Relaxed structures from a DFT study of interstitial C at the Si core of the basal 30° Shockley partial in SiC (P63mc)

They can include metastable forms and reference structures, such as a clean host or a free molecule. Learned potentials proposed many of the starting structures, and made any amorphous part.

The defect in the perfect supercell (C449Si448, charge -1, net moment 1 μB), relaxed in r2SCAN:
897
Lattice="18.6574 -20.1532 -1.5388 18.6574 20.1532 1.5388 0 0 12.3107" pbc="T T T"
Si 17.747 -17.612 0
C 17.753 -15.72 0
Si 15.981 -15.107 0
Si 21.317 -15.125 0
C 15.985 -13.219 0
C 21.321 -13.231 0
Si 14.21 -12.592 0
Si 19.544 -12.598 0
Si 24.876 -12.601 0
C 14.213 -10.697 0
C 19.546 -10.701 0
C 24.876 -10.704 0
Si 10.661 -10.077 0
Si 15.991 -10.076 0
Si 21.323 -10.081 0
Si 26.653 -10.08 0
C 10.665 -8.19 -0.001
C 15.993 -8.187 0
C 21.323 -8.191 0
C 26.652 -8.191 0
Si 7.115 -7.563 -0.002
Si 12.441 -7.557 0
Si 17.77 -7.558 0
Si 23.1 -7.561 0
Si 28.429 -7.559 0
C 7.126 -5.672 -0.003
C 12.447 -5.663 -0.001
C 17.772 -5.663 0
C 23.099 -5.666 0
C 28.427 -5.664 0
Si 5.35 -5.048 0.001
Si 10.67 -5.041 -0.001
Si 15.996 -5.039 0
Si 21.323 -5.041 0
Si 26.651 -5.041 0
Si 31.982 -5.036 -0.001
C 5.368 -3.163 -0.005
C 10.677 -3.153 -0.001
C 15.998 -3.151 0
C 21.322 -3.152 0
C 26.647 -3.152 0
C 31.973 -3.148 -0.002
Si 3.579 -2.536 0.008
Si 8.9 -2.523 -0.002
Si 14.222 -2.52 0
Si 19.547 -2.521 0
Si 24.872 -2.521 0
Si 30.198 -2.519 -0.001
C 3.694 -0.637 -0.046
C 8.91 -0.627 -0.005
C 14.223 -0.625 0
C 19.546 -0.626 0
C 24.867 -0.626 0
C 30.182 -0.624 -0.002
Si 15.997 -0.001 0
Si 21.32 -0.002 0
Si 26.643 -0.002 0
Si 20.42 -17.656 1.54
C 15.094 -15.731 1.541
C 20.428 -15.748 1.536
Si 18.648 -15.116 1.542
C 13.321 -13.223 1.539
C 18.655 -13.224 1.54
C 23.988 -13.232 1.538
Si 16.877 -12.593 1.539
Si 22.21 -12.602 1.538
C 11.548 -10.7 1.539
C 16.88 -10.698 1.539
C 22.211 -10.704 1.539
Si 13.325 -10.075 1.539
Si 18.657 -10.078 1.539
Si 23.988 -10.081 1.539
C 8.002 -8.194 1.539
C 13.329 -8.187 1.539
C 18.658 -8.189 1.539
C 23.988 -8.192 1.539
C 29.318 -8.189 1.539
Si 9.778 -7.559 1.539
Si 15.106 -7.557 1.539
Si 20.435 -7.56 1.539
Si 25.764 -7.56 1.539
C 9.786 -5.667 1.539
C 15.109 -5.663 1.539
C 20.436 -5.665 1.539
C 25.763 -5.665 1.539
C 31.092 -5.662 1.539
Si 8.009 -5.044 1.539
Si 13.333 -5.039 1.539
Si 18.66 -5.04 1.539
Si 23.987 -5.042 1.539
Si 29.316 -5.039 1.539
C 8.02 -3.157 1.539
C 13.337 -3.151 1.539
C 18.66 -3.152 1.539
C 23.985 -3.153 1.539
C 29.31 -3.151 1.539
Si 6.243 -2.526 1.539
Si 11.56 -2.521 1.539
Si 16.884 -2.52 1.539
Si 22.209 -2.521 1.539
Si 27.535 -2.521 1.539
Si 32.861 -2.514 1.539
C 1.455 -1.028 1.536
C 6.269 -0.628 1.539
C 11.564 -0.625 1.539
C 16.884 -0.625 1.539
C 22.207 -0.626 1.539
C 27.527 -0.626 1.539
C 32.828 -0.621 1.539
Si 2.901 -0.058 1.539
Si 8.028 -0.004 1.539
Si 13.336 -0.001 1.539
Si 18.659 -0.001 1.539
Si 23.982 -0.002 1.539
Si 29.302 -0.001 1.539
Si 34.601 -0.002 1.539
C 2.663 1.843 1.539
C 8.013 1.888 1.539
C 13.334 1.888 1.539
C 18.658 1.887 1.539
C 23.983 1.886 1.539
C 29.307 1.889 1.539
C 34.63 1.893 1.539
Si 4.445 2.504 1.539
Si 9.784 2.519 1.539
Si 15.108 2.519 1.539
Si 20.433 2.518 1.539
Si 25.759 2.518 1.539
Si 31.085 2.52 1.539
C 4.441 4.404 1.539
C 9.779 4.415 1.539
C 15.107 4.414 1.539
C 20.434 4.412 1.539
C 25.76 4.412 1.539
C 31.087 4.416 1.539
Si 8 5.037 1.539
Si 13.33 5.038 1.539
Si 18.657 5.037 1.539
Si 23.985 5.036 1.539
Si 29.313 5.038 1.539
C 7.998 6.926 1.539
C 13.328 6.926 1.539
C 18.657 6.924 1.538
C 23.986 6.923 1.538
C 29.314 6.927 1.539
Si 11.551 7.557 1.539
Si 16.88 7.557 1.539
Si 22.21 7.555 1.538
Si 27.539 7.556 1.538
C 16.88 9.449 1.539
C 22.212 9.446 1.538
C 27.542 9.45 1.538
C 11.55 9.452 1.539
Si 13.327 10.077 1.539
Si 18.657 10.073 1.538
Si 23.991 10.068 1.535
C 23.998 11.948 1.532
C 13.326 11.965 1.539
C 18.657 11.956 1.538
Si 15.104 12.598 1.539
Si 20.436 12.586 1.536
C 15.1 14.492 1.539
C 20.438 14.47 1.539
Si 18.65 15.101 1.536
Si 16.876 17.64 1.541
C 18.607 -18.178 1.586
C 18.645 16.974 1.55
Si 17.737 -17.586 3.109
C 17.748 -15.703 3.095
Si 15.976 -15.1 3.083
Si 21.318 -15.124 3.074
C 15.983 -13.214 3.079
C 21.321 -13.231 3.077
Si 14.208 -12.589 3.078
Si 19.545 -12.595 3.077
Si 24.876 -12.601 3.077
C 14.212 -10.696 3.078
C 19.546 -10.7 3.077
C 24.876 -10.705 3.077
Si 10.661 -10.077 3.078
Si 15.991 -10.075 3.077
Si 21.323 -10.08 3.077
Si 26.653 -10.08 3.078
C 10.665 -8.19 3.078
C 15.994 -8.187 3.078
C 21.323 -8.191 3.078
C 26.652 -8.191 3.078
Si 7.115 -7.563 3.079
Si 12.441 -7.557 3.078
Si 17.77 -7.558 3.077
Si 23.1 -7.561 3.077
Si 28.429 -7.559 3.078
C 7.126 -5.672 3.08
C 12.447 -5.663 3.078
C 17.772 -5.663 3.078
C 23.099 -5.665 3.078
C 28.427 -5.664 3.078
Si 5.35 -5.048 3.076
Si 10.67 -5.041 3.078
Si 15.996 -5.039 3.078
Si 21.324 -5.041 3.077
Si 26.651 -5.041 3.078
Si 31.982 -5.036 3.078
C 5.367 -3.163 3.083
C 10.677 -3.153 3.079
C 15.998 -3.151 3.078
C 21.322 -3.152 3.077
C 26.647 -3.152 3.078
C 31.973 -3.148 3.079
Si 3.579 -2.536 3.069
Si 8.9 -2.523 3.079
Si 14.222 -2.52 3.078
Si 19.547 -2.521 3.077
Si 24.872 -2.521 3.077
Si 30.198 -2.519 3.079
C 3.693 -0.637 3.124
C 8.91 -0.627 3.082
C 14.223 -0.625 3.078
C 19.546 -0.626 3.077
C 24.867 -0.626 3.078
C 30.182 -0.624 3.08
C 35.399 -0.62 3.136
Si 5.416 -0.004 3.104
Si 10.678 -0.002 3.079
Si 15.997 -0.001 3.078
Si 21.32 -0.002 3.077
Si 26.643 -0.002 3.078
Si 31.956 0 3.083
C 5.352 1.888 3.079
C 10.673 1.888 3.079
C 15.996 1.888 3.078
C 21.32 1.886 3.077
C 26.644 1.887 3.078
C 31.967 1.891 3.08
Si 7.121 2.52 3.078
Si 12.446 2.519 3.078
Si 17.771 2.519 3.078
Si 23.096 2.518 3.077
Si 28.421 2.519 3.078
Si 33.746 2.524 3.082
C 7.114 4.415 3.077
C 12.443 4.414 3.078
C 17.77 4.413 3.078
C 23.097 4.412 3.077
C 28.424 4.414 3.078
Si 5.33 5.029 3.077
Si 10.665 5.037 3.078
Si 15.994 5.038 3.078
Si 21.321 5.037 3.077
Si 26.649 5.037 3.077
Si 31.976 5.041 3.078
C 10.663 6.926 3.078
C 15.992 6.925 3.078
C 21.322 6.923 3.078
C 26.651 6.924 3.078
Si 8.885 7.556 3.078
Si 14.216 7.558 3.078
Si 19.545 7.556 3.078
Si 24.875 7.555 3.078
Si 30.203 7.559 3.078
C 19.546 9.447 3.078
C 24.878 9.446 3.078
C 8.885 9.451 3.078
C 14.214 9.451 3.078
Si 10.661 10.075 3.078
Si 15.991 10.075 3.078
Si 21.324 10.071 3.078
Si 26.654 10.073 3.078
C 15.989 11.961 3.078
C 21.33 11.954 3.078
Si 12.438 12.597 3.078
Si 17.768 12.591 3.078
Si 23.121 12.568 3.078
C 23.148 14.437 3.078
C 17.763 14.477 3.078
Si 21.379 15.04 3.078
Si 15.993 15.121 3.078
C 21.45 16.86 3.078
C 15.978 17.013 3.078
Si 19.682 17.457 3.077
C 18.925 19.859 3.078
Si 37.118 0.107 3.19
C 18.643 -18.253 4.621
Si 20.428 -17.639 4.614
C 15.087 -15.728 4.621
C 20.427 -15.739 4.615
Si 18.65 -15.103 4.622
C 13.32 -13.221 4.617
C 18.656 -13.216 4.62
C 23.988 -13.231 4.616
Si 16.878 -12.59 4.617
Si 22.21 -12.601 4.616
C 11.548 -10.699 4.617
C 16.88 -10.696 4.617
C 22.211 -10.704 4.616
Si 13.325 -10.075 4.617
Si 18.658 -10.076 4.616
Si 23.988 -10.081 4.616
C 8.002 -8.192 4.619
C 13.329 -8.187 4.617
C 18.659 -8.188 4.616
C 23.988 -8.192 4.616
C 29.317 -8.19 4.617
Si 9.777 -7.558 4.617
Si 15.106 -7.557 4.617
Si 20.436 -7.559 4.616
Si 25.764 -7.56 4.616
C 9.785 -5.666 4.618
C 15.109 -5.663 4.617
C 20.436 -5.664 4.616
C 25.762 -5.666 4.616
C 31.091 -5.663 4.617
Si 8.008 -5.041 4.618
Si 13.333 -5.039 4.617
Si 18.66 -5.04 4.616
Si 23.987 -5.042 4.616
Si 29.316 -5.04 4.617
C 8.018 -3.155 4.621
C 13.337 -3.151 4.617
C 18.66 -3.151 4.616
C 23.984 -3.153 4.616
C 29.309 -3.151 4.617
Si 6.242 -2.524 4.618
Si 11.561 -2.52 4.618
Si 16.885 -2.52 4.616
Si 22.209 -2.521 4.616
Si 27.534 -2.521 4.617
Si 32.862 -2.517 4.621
C 0.861 -0.601 4.588
C 6.276 -0.629 4.642
C 11.565 -0.625 4.619
C 16.885 -0.625 4.616
C 22.206 -0.626 4.616
C 27.526 -0.626 4.617
C 32.812 -0.622 4.639
Si 2.672 -0.011 4.583
Si 8.03 -0.003 4.629
Si 13.337 -0.001 4.617
Si 18.659 -0.001 4.616
Si 23.981 -0.002 4.616
Si 29.3 -0.001 4.619
C 2.665 1.882 4.612
C 8.011 1.888 4.619
C 13.334 1.888 4.617
C 18.659 1.887 4.616
C 23.982 1.886 4.616
C 29.305 1.889 4.617
C 34.62 1.904 4.632
Si 4.444 2.51 4.612
Si 9.782 2.519 4.618
Si 15.108 2.519 4.617
Si 20.434 2.518 4.616
Si 25.758 2.518 4.616
Si 31.082 2.522 4.618
C 4.441 4.409 4.616
C 9.778 4.414 4.617
C 15.107 4.414 4.617
C 20.434 4.412 4.616
C 25.76 4.412 4.616
C 31.086 4.418 4.617
Si 7.999 5.035 4.617
Si 13.33 5.038 4.617
Si 18.658 5.037 4.617
Si 23.985 5.036 4.616
Si 29.311 5.039 4.617
C 7.997 6.925 4.617
C 13.328 6.926 4.617
C 18.657 6.924 4.617
C 23.986 6.923 4.617
C 29.314 6.928 4.617
Si 11.551 7.557 4.617
Si 16.88 7.557 4.617
Si 22.21 7.555 4.617
Si 27.538 7.557 4.617
C 16.88 9.449 4.616
C 22.212 9.446 4.617
C 11.55 9.452 4.617
C 27.542 9.45 4.617
Si 13.327 10.077 4.617
Si 18.657 10.073 4.617
Si 23.991 10.068 4.62
C 23.998 11.949 4.623
C 13.326 11.965 4.617
C 18.657 11.956 4.617
Si 15.104 12.598 4.616
Si 20.436 12.586 4.619
C 15.1 14.492 4.617
C 20.438 14.47 4.616
Si 18.65 15.101 4.619
C 18.646 16.974 4.604
Si 16.877 17.64 4.614
Si 34.573 0.007 4.654
Si 3.552 -2.518 6.149
C 3.551 -0.624 6.149
Si 21.323 15.118 6.148
C 21.324 17.009 6.147
Si 19.543 17.651 6.11
Si 17.758 -17.627 6.155
C 17.758 -15.729 6.155
Si 15.982 -15.107 6.155
Si 21.318 -15.121 6.155
C 15.987 -13.219 6.155
C 21.321 -13.228 6.155
Si 14.211 -12.591 6.155
Si 19.546 -12.59 6.155
Si 24.875 -12.601 6.155
C 14.214 -10.697 6.155
C 19.547 -10.696 6.155
C 24.876 -10.705 6.155
Si 10.661 -10.076 6.156
Si 15.992 -10.075 6.155
Si 21.324 -10.079 6.155
Si 26.653 -10.08 6.155
C 10.665 -8.189 6.156
C 15.994 -8.187 6.155
C 21.324 -8.19 6.155
C 26.652 -8.191 6.155
Si 7.11 -7.557 6.155
Si 12.441 -7.556 6.156
Si 17.771 -7.558 6.155
Si 23.1 -7.56 6.155
Si 28.429 -7.559 6.155
C 7.114 -5.663 6.155
C 12.446 -5.663 6.156
C 17.773 -5.663 6.155
C 23.099 -5.665 6.155
C 28.426 -5.665 6.155
Si 5.333 -5.037 6.153
Si 10.669 -5.039 6.156
Si 15.997 -5.039 6.155
Si 21.324 -5.041 6.155
Si 26.65 -5.041 6.155
Si 31.98 -5.039 6.157
C 10.676 -3.152 6.157
C 15.999 -3.151 6.155
C 21.322 -3.152 6.155
C 26.645 -3.153 6.155
C 31.972 -3.152 6.158
C 5.337 -3.15 6.154
Si 8.899 -2.521 6.158
Si 14.224 -2.519 6.155
Si 19.547 -2.521 6.155
Si 24.871 -2.521 6.155
Si 30.196 -2.52 6.158
C 8.912 -0.626 6.164
C 14.226 -0.625 6.155
C 19.546 -0.626 6.155
C 24.865 -0.627 6.155
C 30.175 -0.625 6.163
C 35.516 -0.618 6.16
Si 5.337 -0.008 6.153
Si 10.679 -0.002 6.16
Si 15.998 -0.001 6.155
Si 21.32 -0.002 6.155
Si 26.639 -0.002 6.155
Si 31.946 0.002 6.167
Si 37.303 0.006 6.155
C 5.334 1.884 6.154
C 10.672 1.888 6.157
C 15.997 1.888 6.155
C 21.32 1.886 6.155
C 26.642 1.887 6.155
C 31.96 1.894 6.161
Si 7.111 2.514 6.154
Si 12.445 2.519 6.156
Si 17.771 2.519 6.155
Si 23.096 2.518 6.155
Si 28.418 2.52 6.155
Si 33.737 2.53 6.162
C 7.109 4.411 6.155
C 12.443 4.414 6.156
C 17.77 4.413 6.155
C 23.097 4.412 6.155
C 28.422 4.415 6.155
Si 5.329 5.031 6.154
Si 10.664 5.037 6.156
Si 15.994 5.038 6.155
Si 21.321 5.037 6.155
Si 26.648 5.037 6.155
Si 31.972 5.044 6.157
C 10.663 6.926 6.156
C 15.993 6.926 6.156
C 21.322 6.924 6.156
C 26.65 6.925 6.156
Si 8.885 7.555 6.156
Si 14.216 7.558 6.155
Si 19.546 7.557 6.156
Si 24.875 7.555 6.157
Si 30.202 7.56 6.156
C 19.546 9.449 6.156
C 24.878 9.446 6.158
C 8.884 9.45 6.155
C 14.215 9.451 6.155
Si 10.661 10.075 6.155
Si 15.992 10.076 6.155
Si 21.324 10.074 6.156
Si 26.654 10.074 6.157
C 15.99 11.962 6.155
C 21.326 11.958 6.158
Si 12.438 12.596 6.155
Si 17.769 12.593 6.158
Si 23.102 12.594 6.154
C 17.765 14.48 6.16
C 23.105 14.488 6.152
Si 15.991 15.117 6.157
C 15.982 17.003 6.157
C 18.643 -18.253 7.689
Si 20.428 -17.639 7.697
C 15.087 -15.728 7.69
C 20.427 -15.739 7.695
Si 18.65 -15.103 7.688
C 13.32 -13.221 7.694
C 18.656 -13.216 7.691
C 23.988 -13.231 7.694
Si 16.878 -12.59 7.694
Si 22.21 -12.601 7.695
C 11.549 -10.699 7.694
C 16.88 -10.696 7.694
C 22.211 -10.704 7.694
Si 13.326 -10.075 7.694
Si 18.658 -10.076 7.694
Si 23.987 -10.081 7.694
C 7.999 -8.189 7.694
C 13.33 -8.187 7.694
C 18.659 -8.188 7.694
C 23.988 -8.192 7.694
C 29.317 -8.19 7.694
Si 9.776 -7.557 7.694
Si 15.106 -7.557 7.694
Si 20.436 -7.559 7.694
Si 25.764 -7.561 7.694
C 9.78 -5.663 7.694
C 15.11 -5.663 7.694
C 20.436 -5.664 7.694
C 25.762 -5.666 7.694
C 31.09 -5.665 7.694
Si 8.001 -5.038 7.694
Si 13.334 -5.039 7.694
Si 18.66 -5.04 7.694
Si 23.987 -5.042 7.694
Si 29.314 -5.041 7.694
C 8.006 -3.15 7.694
C 13.339 -3.151 7.694
C 18.661 -3.152 7.694
C 23.984 -3.153 7.694
C 29.306 -3.153 7.694
Si 6.223 -2.52 7.694
Si 11.563 -2.52 7.694
Si 16.885 -2.52 7.694
Si 22.209 -2.521 7.694
Si 27.532 -2.521 7.694
Si 32.865 -2.518 7.694
C 0.881 -0.618 7.694
C 6.227 -0.626 7.694
C 11.571 -0.625 7.694
C 16.885 -0.625 7.694
C 22.206 -0.626 7.694
C 27.519 -0.626 7.694
C 32.85 -0.621 7.694
Si 2.665 -0.004 7.694
Si 8.006 -0.005 7.694
Si 13.34 -0.001 7.694
Si 18.659 -0.001 7.694
Si 23.981 -0.002 7.694
Si 29.29 0 7.694
Si 34.632 0.005 7.694
C 2.662 1.888 7.694
C 8.002 1.886 7.694
C 13.335 1.888 7.694
C 18.659 1.887 7.694
C 23.982 1.886 7.694
C 29.299 1.89 7.694
C 34.632 1.898 7.694
Si 4.441 2.512 7.694
Si 9.778 2.517 7.694
Si 15.109 2.52 7.694
Si 20.434 2.518 7.694
Si 25.757 2.518 7.694
Si 31.075 2.525 7.694
C 4.44 4.41 7.694
C 9.776 4.413 7.694
C 15.107 4.414 7.694
C 20.434 4.412 7.694
C 25.759 4.413 7.694
C 31.081 4.42 7.694
Si 7.996 5.034 7.694
Si 13.33 5.038 7.694
Si 18.658 5.038 7.694
Si 23.984 5.037 7.694
Si 29.308 5.04 7.694
C 7.996 6.924 7.694
C 13.328 6.926 7.694
C 18.657 6.925 7.694
C 23.985 6.924 7.695
C 29.313 6.928 7.694
Si 11.551 7.557 7.694
Si 16.881 7.558 7.694
Si 22.21 7.557 7.695
Si 27.538 7.558 7.695
C 22.212 9.449 7.695
C 11.55 9.451 7.694
C 16.881 9.452 7.694
C 27.542 9.451 7.695
Si 13.327 10.077 7.694
Si 18.659 10.077 7.695
Si 23.989 10.076 7.695
C 13.325 11.964 7.694
C 18.659 11.962 7.695
C 23.991 11.963 7.695
Si 15.103 12.598 7.694
Si 20.436 12.6 7.693
C 15.099 14.49 7.695
C 20.436 14.493 7.692
Si 18.658 15.125 7.69
C 18.659 17.016 7.681
Si 16.876 17.637 7.691
Si 17.737 -17.586 9.202
C 17.748 -15.703 9.216
Si 15.976 -15.1 9.228
Si 21.318 -15.124 9.237
C 15.983 -13.214 9.232
C 21.321 -13.231 9.234
Si 14.209 -12.589 9.233
Si 19.545 -12.595 9.233
Si 24.876 -12.601 9.233
C 14.213 -10.696 9.233
C 19.546 -10.7 9.233
C 24.876 -10.705 9.233
Si 10.661 -10.077 9.232
Si 15.991 -10.075 9.233
Si 21.323 -10.08 9.233
Si 26.653 -10.08 9.233
C 10.665 -8.189 9.232
C 15.994 -8.187 9.233
C 21.323 -8.191 9.233
C 26.652 -8.191 9.233
Si 7.11 -7.557 9.233
Si 12.441 -7.557 9.232
Si 17.771 -7.558 9.233
Si 23.1 -7.561 9.233
Si 28.429 -7.559 9.233
C 7.114 -5.663 9.233
C 12.446 -5.663 9.232
C 17.773 -5.663 9.233
C 23.099 -5.665 9.233
C 28.426 -5.665 9.233
Si 5.333 -5.037 9.235
Si 10.669 -5.039 9.232
Si 15.997 -5.039 9.233
Si 21.324 -5.041 9.233
Si 26.65 -5.041 9.233
Si 31.98 -5.039 9.232
C 10.676 -3.152 9.231
C 15.999 -3.151 9.233
C 21.322 -3.152 9.233
C 26.645 -3.153 9.233
C 31.972 -3.152 9.23
C 5.337 -3.15 9.234
Si 3.552 -2.518 9.239
Si 8.899 -2.521 9.23
Si 14.224 -2.519 9.233
Si 19.547 -2.521 9.233
Si 24.871 -2.521 9.233
Si 30.196 -2.52 9.231
C 3.551 -0.624 9.239
C 8.912 -0.626 9.224
C 14.226 -0.625 9.233
C 19.546 -0.626 9.233
C 24.865 -0.627 9.233
C 30.175 -0.625 9.226
C 35.516 -0.618 9.228
Si 5.337 -0.008 9.235
Si 10.679 -0.002 9.228
Si 15.998 -0.001 9.233
Si 21.32 -0.002 9.233
Si 26.639 -0.002 9.234
Si 31.946 0.002 9.221
Si 37.303 0.006 9.234
C 5.334 1.884 9.234
C 10.672 1.888 9.232
C 15.997 1.888 9.233
C 21.32 1.886 9.233
C 26.642 1.887 9.233
C 31.96 1.894 9.228
Si 7.111 2.514 9.234
Si 12.445 2.519 9.232
Si 17.771 2.519 9.233
Si 23.096 2.518 9.233
Si 28.418 2.52 9.233
Si 33.737 2.53 9.226
C 7.109 4.411 9.233
C 12.442 4.414 9.233
C 17.77 4.413 9.233
C 23.097 4.412 9.233
C 28.421 4.415 9.234
Si 5.329 5.031 9.234
Si 10.664 5.037 9.232
Si 15.994 5.039 9.233
Si 21.321 5.037 9.233
Si 26.647 5.038 9.233
Si 31.972 5.044 9.232
C 10.663 6.926 9.233
C 15.993 6.926 9.233
C 21.322 6.924 9.233
C 26.649 6.926 9.233
Si 8.884 7.555 9.233
Si 14.216 7.559 9.233
Si 19.546 7.557 9.233
Si 24.874 7.557 9.233
Si 30.202 7.56 9.233
C 19.547 9.45 9.233
C 8.884 9.45 9.233
C 14.216 9.453 9.233
C 24.877 9.451 9.233
Si 10.661 10.075 9.233
Si 15.994 10.078 9.233
Si 21.323 10.078 9.233
Si 26.653 10.076 9.233
C 15.993 11.966 9.233
C 21.324 11.965 9.233
Si 12.437 12.595 9.233
Si 17.771 12.602 9.233
Si 23.101 12.598 9.233
C 17.77 14.497 9.233
C 23.103 14.492 9.233
Si 15.991 15.118 9.233
Si 21.323 15.119 9.233
C 15.985 17.006 9.233
C 21.324 17.006 9.233
Si 19.541 17.638 9.233
C 18.607 -18.179 10.725
C 6.276 -0.629 10.746
C 32.811 -0.622 10.749
Si 34.573 0.007 10.734
Si 20.42 -17.656 10.771
C 15.094 -15.731 10.77
C 20.428 -15.748 10.775
Si 18.648 -15.116 10.768
C 13.321 -13.223 10.772
C 18.655 -13.224 10.771
C 23.988 -13.232 10.772
Si 16.877 -12.593 10.772
Si 22.21 -12.602 10.772
C 11.549 -10.7 10.772
C 16.88 -10.698 10.772
C 22.211 -10.705 10.772
Si 13.325 -10.075 10.772
Si 18.658 -10.078 10.772
Si 23.987 -10.082 10.772
C 8.002 -8.192 10.769
C 13.329 -8.187 10.772
C 18.659 -8.189 10.772
C 23.987 -8.192 10.772
C 29.317 -8.19 10.772
Si 9.777 -7.559 10.771
Si 15.106 -7.557 10.772
Si 20.435 -7.56 10.772
Si 25.764 -7.561 10.772
C 9.785 -5.666 10.77
C 15.109 -5.663 10.772
C 20.436 -5.665 10.772
C 25.762 -5.666 10.772
C 31.091 -5.663 10.772
Si 8.008 -5.041 10.77
Si 13.333 -5.039 10.771
Si 18.66 -5.04 10.772
Si 23.987 -5.042 10.772
Si 29.316 -5.04 10.772
C 8.019 -3.155 10.767
C 13.337 -3.151 10.771
C 18.66 -3.152 10.772
C 23.984 -3.153 10.772
C 29.309 -3.151 10.771
Si 6.242 -2.524 10.77
Si 11.561 -2.52 10.77
Si 16.885 -2.52 10.772
Si 22.209 -2.521 10.772
Si 27.534 -2.521 10.771
Si 32.862 -2.518 10.767
C 0.861 -0.601 10.8
C 11.565 -0.625 10.77
C 16.885 -0.625 10.772
C 22.206 -0.626 10.772
C 27.526 -0.626 10.771
Si 2.671 -0.011 10.805
Si 8.03 -0.003 10.759
Si 13.337 -0.001 10.771
Si 18.659 -0.001 10.772
Si 23.981 -0.002 10.772
Si 29.3 -0.001 10.77
C 2.665 1.882 10.776
C 8.011 1.888 10.77
C 13.334 1.888 10.771
C 18.659 1.887 10.772
C 23.982 1.886 10.772
C 29.305 1.889 10.771
C 34.62 1.904 10.757
Si 4.444 2.51 10.776
Si 9.782 2.519 10.77
Si 15.108 2.519 10.771
Si 20.434 2.518 10.772
Si 25.758 2.518 10.772
Si 31.082 2.522 10.77
C 4.441 4.409 10.773
C 9.778 4.414 10.771
C 15.107 4.414 10.771
C 20.434 4.412 10.772
C 25.76 4.413 10.772
C 31.086 4.418 10.771
Si 7.999 5.035 10.771
Si 13.33 5.038 10.771
Si 18.658 5.038 10.772
Si 23.985 5.037 10.772
Si 29.311 5.039 10.772
C 7.997 6.925 10.771
C 13.328 6.926 10.771
C 18.657 6.925 10.771
C 23.986 6.924 10.771
C 29.314 6.928 10.772
Si 11.551 7.557 10.771
Si 16.881 7.558 10.772
Si 22.21 7.557 10.771
Si 27.539 7.557 10.771
C 22.212 9.449 10.771
C 11.55 9.451 10.772
C 16.881 9.452 10.772
C 27.542 9.451 10.771
Si 13.327 10.077 10.772
Si 18.659 10.077 10.771
Si 23.989 10.076 10.771
C 13.325 11.964 10.772
C 18.659 11.962 10.77
C 23.991 11.963 10.771
Si 15.103 12.598 10.771
Si 20.436 12.599 10.772
C 15.099 14.49 10.771
C 20.436 14.493 10.774
Si 18.658 15.125 10.776
C 18.659 17.016 10.784
Si 16.876 17.637 10.775
Si 37.118 0.106 12.198
C 35.398 -0.62 12.253
Si 5.416 -0.004 12.285
Si 10.678 -0.002 12.309
Si 31.956 0 12.305
C 5.352 1.888 12.309
C 10.673 1.888 12.31
C 15.996 1.888 12.31
C 21.32 1.886 12.311
C 26.644 1.887 12.311
C 31.967 1.891 12.308
Si 7.121 2.52 12.311
Si 12.446 2.519 12.31
Si 17.771 2.519 12.31
Si 23.096 2.518 12.311
Si 28.421 2.519 12.311
Si 33.746 2.524 12.306
C 7.114 4.415 12.311
C 12.443 4.414 12.31
C 17.77 4.413 12.31
C 23.097 4.412 12.311
C 28.424 4.414 12.311
Si 5.33 5.029 12.311
Si 10.665 5.037 12.31
Si 15.994 5.038 12.31
Si 21.321 5.037 12.31
Si 26.649 5.037 12.311
Si 31.976 5.041 12.31
C 10.663 6.926 12.31
C 15.992 6.926 12.31
C 21.322 6.924 12.31
C 26.651 6.924 12.31
Si 8.885 7.556 12.31
Si 14.216 7.558 12.311
Si 19.545 7.557 12.31
Si 24.875 7.555 12.309
Si 30.203 7.559 12.311
C 19.546 9.449 12.31
C 24.879 9.446 12.307
C 8.885 9.451 12.31
C 14.215 9.451 12.311
Si 10.661 10.075 12.31
Si 15.992 10.076 12.311
Si 21.324 10.074 12.309
Si 26.654 10.074 12.309
C 15.99 11.962 12.31
C 21.326 11.958 12.308
Si 12.438 12.596 12.311
Si 17.769 12.593 12.308
Si 23.102 12.594 12.312
C 17.765 14.48 12.305
C 23.105 14.488 12.313
Si 15.991 15.117 12.309
Si 21.323 15.118 12.318
C 15.982 17.002 12.309
C 21.324 17.009 12.319
Si 19.543 17.651 12.355
